Relaxed structures from a DFT study of rutile TiO2 with 1 Ge for Ti in 8 formula units; (110) film clamped to the lattice of RuO2

They can include metastable forms, forms that only their symmetry keeps from distorting, and reference structures, such as a clean host or a free molecule. Many lattices were held, and may come from another functional. Learned potentials proposed many of the starting structures, and made any amorphous part.

A crystal, started in the rutile structure (GeTi7O16), relaxed in PBEsol while clamped as a (110) film:
{"group": "Cm", "cell": {"a": 13.904, "b": 6.3, "c": 6.386, "beta": 117.13}, "sites": [["Ge", "2a", 0.1256, 0.5, 0.1262], ["O", "2a", 0.0005, 0, 0.699], ["O", "2a", 0.0011, 0, 0.3107], ["O", "2a", 0.0044, 0.5, 0.8126], ["O", "2a", 0.0077, 0.5, 0.2026], ["O", "2a", 0.2452, 0.5, 0.0538], ["O", "2a", 0.2472, 0.5, 0.4419], ["O", "2a", 0.2514, 0, 0.5552], ["O", "2a", 0.2518, 0, 0.9445], ["O", "4b", 0.1257, 0.3039, 0.6277], ["O", "4b", 0.1264, 0.1982, 0.1268], ["O", "4b", 0.3755, 0.3051, 0.8786], ["O", "4b", 0.3761, 0.1952, 0.3761], ["Ti", "2a", 0.1254, 0, 0.6363], ["Ti", "2a", 0.2439, 0.5, 0.7598], ["Ti", "2a", 0.2446, 0, 0.234], ["Ti", "2a", 0.3743, 0, 0.8448], ["Ti", "2a", 0.3757, 0.5, 0.4058], ["Ti", "2a", 0.494, 0.5, 0.0152], ["Ti", "2a", 0.4961, 0, 0.481]]}

A crystal, started in the rutile structure (GeTi7O16), relaxed in r2SCAN+rVV10 while clamped as a (110) film:
{"group": "Cm", "cell": {"a": 13.943, "b": 6.306, "c": 6.366, "beta": 116.99}, "sites": [["Ge", "2a", 0.1255, 0.5, 0.1265], ["O", "2a", 0, 0, 0.6983], ["O", "2a", 0.0009, 0, 0.3099], ["O", "2a", 0.0047, 0.5, 0.8132], ["O", "2a", 0.0078, 0.5, 0.2027], ["O", "2a", 0.2447, 0.5, 0.0536], ["O", "2a", 0.2468, 0.5, 0.4414], ["O", "2a", 0.2515, 0, 0.9453], ["O", "2a", 0.2518, 0, 0.5563], ["O", "4b", 0.1257, 0.3037, 0.6278], ["O", "4b", 0.1261, 0.1989, 0.1271], ["O", "4b", 0.3754, 0.3051, 0.8785], ["O", "4b", 0.3761, 0.1953, 0.3763], ["Ti", "2a", 0.1252, 0, 0.6329], ["Ti", "2a", 0.2444, 0.5, 0.7588], ["Ti", "2a", 0.2449, 0, 0.2351], ["Ti", "2a", 0.3748, 0, 0.8493], ["Ti", "2a", 0.3751, 0.5, 0.4023], ["Ti", "2a", 0.4949, 0.5, 0.0128], ["Ti", "2a", 0.4966, 0, 0.4839]]}

A crystal, started in the rutile structure (GeTi7O16), relaxed in LDA while clamped as a (110) film:
{"group": "Cm", "cell": {"a": 13.817, "b": 6.259, "c": 6.316, "beta": 117.02}, "sites": [["Ge", "2a", 0.1254, 0.5, 0.1266], ["O", "2a", 0.0004, 0, 0.3104], ["O", "2a", 0.0005, 0, 0.6994], ["O", "2a", 0.0047, 0.5, 0.8129], ["O", "2a", 0.007, 0.5, 0.202], ["O", "2a", 0.2454, 0.5, 0.0546], ["O", "2a", 0.2465, 0.5, 0.4419], ["O", "2a", 0.2508, 0, 0.555], ["O", "2a", 0.2523, 0, 0.9452], ["O", "4b", 0.1255, 0.304, 0.6279], ["O", "4b", 0.1259, 0.1982, 0.1267], ["O", "4b", 0.3753, 0.3052, 0.8777], ["O", "4b", 0.3758, 0.1951, 0.3771], ["Ti", "2a", 0.1251, 0, 0.6308], ["Ti", "2a", 0.2451, 0.5, 0.7594], ["Ti", "2a", 0.2458, 0, 0.2351], ["Ti", "2a", 0.3742, 0, 0.8481], ["Ti", "2a", 0.3756, 0.5, 0.4039], ["Ti", "2a", 0.4955, 0.5, 0.0123], ["Ti", "2a", 0.497, 0, 0.4852]]}
